Relaxed structures: SnF3

In SnF3, one F atom in 36 (site 1 of 3) was replaced by O or Cl. All runs used one cell of 48 atoms, in which the atoms and the lattice relaxed.

SnF3 (C2/c), relaxed in PBEsol:
{"group": "C2/c", "cell": {"a": 10.264, "b": 5.398, "c": 10.406, "beta": 105.81}, "sites": [["F", "8f", 0.0965, 0.4302, 0.8727], ["F", "8f", 0.1398, 0.052, 0.4666], ["F", "8f", 0.1747, 0.336, 0.1518], ["Sn", "4c", 0.25, 0.25, 0], ["Sn", "4e", 0, 0.2442, 0.25]]}

SnF3 (C2/c), relaxed in r2SCAN:
{"group": "C2/c", "cell": {"a": 10.034, "b": 5.089, "c": 10.155, "beta": 103.66}, "sites": [["F", "8f", 0.0888, 0.4225, 0.8743], ["F", "8f", 0.1401, 0.0664, 0.4914], ["F", "8f", 0.1828, 0.3704, 0.1589], ["Sn", "4c", 0.25, 0.25, 0], ["Sn", "4e", 0, 0.2388, 0.25]]}

SnF3 (C2/c), relaxed in HSE06:
{"group": "C2/c", "cell": {"a": 10.395, "b": 5.529, "c": 10.677, "beta": 106.11}, "sites": [["F", "8f", 0.1082, 0.4297, 0.8664], ["F", "8f", 0.1418, 0.0411, 0.4594], ["F", "8f", 0.1618, 0.336, 0.1361], ["Sn", "4c", 0.25, 0.25, 0], ["Sn", "4e", 0, 0.259, 0.25]]}

SnF3 (C2/c), relaxed in r2SCANh:
{"group": "C2/c", "cell": {"a": 10.025, "b": 5.082, "c": 10.206, "beta": 103.68}, "sites": [["F", "8f", 0.0912, 0.4227, 0.8726], ["F", "8f", 0.1401, 0.0654, 0.4901], ["F", "8f", 0.1799, 0.371, 0.1554], ["Sn", "4c", 0.25, 0.25, 0], ["Sn", "4e", 0, 0.2407, 0.25]]}

O substituting for F (site 1 of 3) in SnF3 (C2/c), 1 in 36, spin-polarized, relaxed in PBEsol:
48
Lattice="-4.9656 -8.5238 0.0564 -5.1993 8.6696 0.2804 2.9605 -0.1782 -9.4844" pbc="T T T"
F -2.941 -2.494 -9.172
Sn -4.641 -1.503 -9.24
Sn -4.67 4.079 -9.104
F -3.759 -5.501 -8.58
F -3.706 0.176 -8.518
F -3.774 5.678 -8.318
F -0.945 -4.328 -8.091
F 1.243 0.265 -8.06
F -1.197 1.596 -8.081
F -3.745 2.92 -7.748
F -5.043 -2.16 -7.432
Sn -2.907 -4.009 -6.981
Sn -2.886 1.079 -6.766
Sn -2.802 7.123 -6.83
O -2.289 -0.749 -6.233
F -2.089 -6.007 -6.148
F -5.021 0.928 -6.128
F -4.845 -4.95 -5.973
F 0.497 -1.705 -5.987
F -2.282 5.183 -5.629
F -1.641 -3.234 -5.023
F -2.212 2.485 -5.024
F -7.356 0.015 -4.902
Sn -1.119 -1.324 -4.766
Sn -6.187 1.584 -4.598
Sn -1.067 4.05 -4.53
F -0.387 0.485 -4.332
F -4.957 3.077 -4.326
F -4.894 -2.881 -4.124
F -5.027 0.468 -3.418
F -2.587 -1.124 -3.331
F -4.889 -5.53 -3.214
F -7.349 2.126 -3.095
F -2.18 4.523 -2.954
F -5.159 6.774 -2.963
Sn -4.127 -7.449 -2.3
Sn -4.441 4.513 -2.341
Sn -4.47 -1.449 -2.23
F -7.162 -0.666 -1.554
F -3.257 -3.233 -1.26
F -1.167 1.383 -1.237
F -3.634 2.693 -1.206
F -6.091 3.976 -0.826
F -3.373 -5.984 -0.667
F -3.511 -0.031 -0.662
F -3.579 5.594 -0.584
Sn -2.625 1.585 0.094
F -9.291 -0.316 0.221

Cl substituting for F (site 1 of 3) in SnF3 (C2/c), 1 in 36, relaxed in PBEsol:
48
Lattice="-5.0759 -9.0319 0.2049 -5.3499 9.2042 0.1998 3.0807 -0.0436 -9.9417" pbc="T T T"
Sn 0.546 1.578 -9.781
F -3.788 0.239 -9.006
F -3.964 6.209 -8.877
F -3.537 -5.913 -8.786
F -3.487 -2.592 -8.688
F -3.787 3.405 -8.663
F 1.577 0.352 -8.599
F -0.856 1.779 -8.391
F -0.838 -4.496 -8.322
F -5.987 -1.348 -8.248
Sn -3.01 1.702 -7.376
Sn -2.817 -4.412 -7.152
Sn -3.013 7.679 -7.239
F -5.103 1.55 -6.402
F 0.293 -1.559 -6.271
F -2.124 -6.313 -6.099
F -4.961 -4.621 -6.063
Cl -2.853 -0.911 -5.892
F -2.202 5.973 -5.808
F -2.327 3.182 -5.63
F -7.344 0.152 -5.451
F -1.446 -3.582 -5.324
Sn -6.284 1.714 -4.793
Sn -1.199 4.59 -4.8
Sn -0.954 -1.751 -4.711
F -5.201 3.251 -4.179
F -0.351 0.042 -4.082
F -5.163 -3.02 -3.751
F -5.158 0.475 -3.747
F -5.29 -5.812 -3.544
F -4.815 6.603 -3.487
F -7.536 1.931 -3.275
F -2.499 4.742 -3.288
F -2.079 -1.93 -3.07
Sn -4.319 -7.558 -2.344
Sn -4.318 -1.391 -2.31
Sn -4.532 4.63 -2.3
F -6.408 -1.387 -1.274
F -1.148 1.405 -1.259
F -6.773 4.677 -1.245
F -3.537 2.845 -1.03
F -3.876 -3.17 -0.907
F -8.925 -0.204 -0.883
F -3.589 6.062 -0.758
F -3.691 -5.994 -0.7
F -3.505 0.053 -0.586
Sn -2.685 -4.461 0.058
Sn -7.747 -1.368 0.211
